Relaxed structures: I-4 ZnIn2Te4(100) on F-43m InP(110)

1 cell of ZnIn2Te4(100) on 3 of InP(110), with [010] along [001]; the film is strained by +0.8% and −4.3% in the plane and +2.1% along its normal. The learned potential PET-MAD placed the film on the substrate, for up to three pairs of terminations. DFT then relaxed up to 6 Å on each side of the interface, with the rest of the substrate held and the rest of the film rigid, and the same atoms of each slab alone.

The interface (49 In, 33 P, 32 Te and 8 Zn atoms), relaxed in r2SCAN+rVV10:
122
Lattice="0 5.886 0 -12.4861 0 0 0 0 61.44" pbc="T T F"
P -10.407 4.235 6.625
P -6.245 4.235 6.625
P -2.083 4.235 6.625
In -8.327 5.468 7.286
In -4.165 5.468 7.286
In -0.003 5.468 7.286
In -10.403 2.93 8.846
In -6.24 2.93 8.846
In -2.079 2.93 8.846
P -12.484 1.466 8.946
P -8.322 1.466 8.946
P -4.16 1.466 8.946
P -10.404 4.383 10.98
P -6.242 4.383 10.98
P -2.08 4.383 10.98
In -12.484 5.865 11.04
In -8.322 5.865 11.04
In -4.16 5.865 11.04
P -8.324 1.472 13.086
P -4.162 1.472 13.086
P 0 1.472 13.086
In -10.405 2.943 13.086
In -6.243 2.943 13.086
In -2.081 2.943 13.086
In -8.324 0 15.167
In -4.162 0 15.167
In 0 0 15.167
P -10.405 4.415 15.167
P -6.243 4.415 15.167
P -2.081 4.415 15.167
P -8.324 1.472 17.248
P -4.162 1.472 17.248
P 0 1.472 17.248
In -10.405 2.943 17.248
In -6.243 2.943 17.248
In -2.081 2.943 17.248
In -8.324 0 19.329
In -4.162 0 19.329
In 0 0 19.329
P -10.405 4.415 19.329
P -6.243 4.415 19.329
P -2.081 4.415 19.329
P -8.324 1.472 21.41
P -4.162 1.472 21.41
P 0 1.472 21.41
In -10.405 2.943 21.41
In -6.243 2.943 21.41
In -2.081 2.943 21.41
In -4.155 0.025 23.522
P -10.418 4.399 23.489
P -6.234 4.418 23.492
P -2.099 4.407 23.498
In -8.334 5.865 23.467
In -0.018 5.869 23.456
P -8.331 1.465 25.538
P -0.053 1.476 25.52
P -4.15 1.505 25.64
In -10.433 2.913 25.576
In -6.252 2.936 25.57
In -2.102 3.021 25.649
In -0.032 5.491 27.193
P -6.253 4.623 27.523
In -8.583 5.72 27.465
In -3.939 5.871 27.683
P -10.5 4.154 27.769
P -2.049 4.203 27.904
Te -5.673 3.228 29.487
Te -9.709 1.318 29.607
In -4.294 5.716 30.615
In -7.738 2.427 31.175
Zn -10.509 5.617 31.44
Te -0.081 1.059 32.314
Te -2.985 3.763 32.402
Te -6.108 0.767 32.698
Te -9.065 4.154 32.921
In -10.923 2.442 34.143
Zn -4.625 2.497 34.068
In -1.565 5.378 34.149
Te -6.281 4.059 35.483
Te -9.235 0.776 35.628
Te -2.979 1.27 35.791
Te -0.032 3.831 35.928
In -7.746 2.483 37.286
Zn -10.886 5.42 37.276
In -4.616 5.431 37.265
Te -0.038 1.116 38.625
Te -2.992 3.719 38.77
Te -9.222 4.213 38.933
Te -6.275 0.888 39.07
In -10.859 2.488 40.407
Zn -4.643 2.477 40.418
In -1.503 5.426 40.428
Te -6.281 4.059 41.767
Te -9.235 0.776 41.912
Te -2.979 1.27 42.075
Te -0.032 3.831 42.212
In -4.616 5.431 43.549
In -7.746 2.483 43.571
Zn -10.886 5.42 43.56
Te -0.038 1.116 44.909
Te -2.992 3.719 45.054
Te -9.222 4.213 45.217
Te -6.275 0.888 45.354
In -10.859 2.488 46.691
Zn -4.643 2.477 46.702
In -1.503 5.426 46.713
Te -6.281 4.059 48.051
Te -9.235 0.776 48.196
Te -2.979 1.27 48.359
Te -0.032 3.831 48.496
In -7.739 2.475 49.847
Zn -10.869 5.432 49.84
In -4.617 5.416 49.83
Te -0.154 0.983 51.179
Te -2.861 3.796 51.267
Te -9.189 4.221 51.534
Te -6.279 0.892 51.653
In -11.353 2.897 52.627
Zn -4.195 2.103 52.674
In -1.632 5.462 53.257
Te -3.308 1.078 54.782
Te -12.337 4.038 54.847

The strained slab of I-4 ZnIn2Te4(100) alone (16 In, 32 Te and 8 Zn atoms), relaxed in r2SCAN+rVV10:
56
Lattice="0 5.886 0 -12.4861 0 0 0 0 40.32" pbc="T T F"
Te -6.048 3.861 7.295
Te -9.555 0.966 7.365
In -7.874 2.476 8.857
In -5.123 5.054 9.508
Zn -10.418 5.803 9.47
Te -0.035 1.117 10.489
Te -2.954 3.724 10.619
Te -9.083 4.124 10.884
Te -6.406 1.068 10.964
In -10.863 2.511 12.291
Zn -4.621 2.484 12.303
In -1.495 5.447 12.319
Te -6.286 4.067 13.655
Te -9.24 0.784 13.8
Te -2.984 1.278 13.963
Te -0.037 3.839 14.1
Zn -10.891 5.427 15.448
In -4.621 5.439 15.437
In -7.751 2.491 15.458
Te -0.043 1.123 16.797
Te -2.997 3.727 16.942
Te -9.227 4.221 17.105
Te -6.28 0.895 17.242
In -10.864 2.495 18.579
Zn -4.648 2.484 18.59
In -1.508 5.434 18.6
Te -6.286 4.067 19.939
Te -9.24 0.784 20.084
Te -2.984 1.278 20.247
Te -0.037 3.839 20.384
In -7.751 2.491 21.742
Zn -10.891 5.427 21.732
In -4.621 5.439 21.721
Te -0.043 1.123 23.081
Te -2.997 3.727 23.226
Te -9.227 4.221 23.389
Te -6.28 0.895 23.526
In -10.864 2.495 24.863
Zn -4.648 2.484 24.875
In -1.508 5.434 24.885
Te -6.286 4.067 26.223
Te -9.24 0.784 26.368
Te -2.984 1.278 26.531
Te -0.037 3.839 26.668
In -7.744 2.483 28.019
Zn -10.874 5.44 28.012
In -4.622 5.424 28.002
Te -0.159 0.991 29.351
Te -2.866 3.803 29.439
Te -9.194 4.229 29.706
Te -6.284 0.9 29.825
Zn -4.2 2.111 30.846
In -11.358 2.905 30.799
In -1.637 5.47 31.429
Te -3.313 1.085 32.954
Te -12.343 4.045 33.019
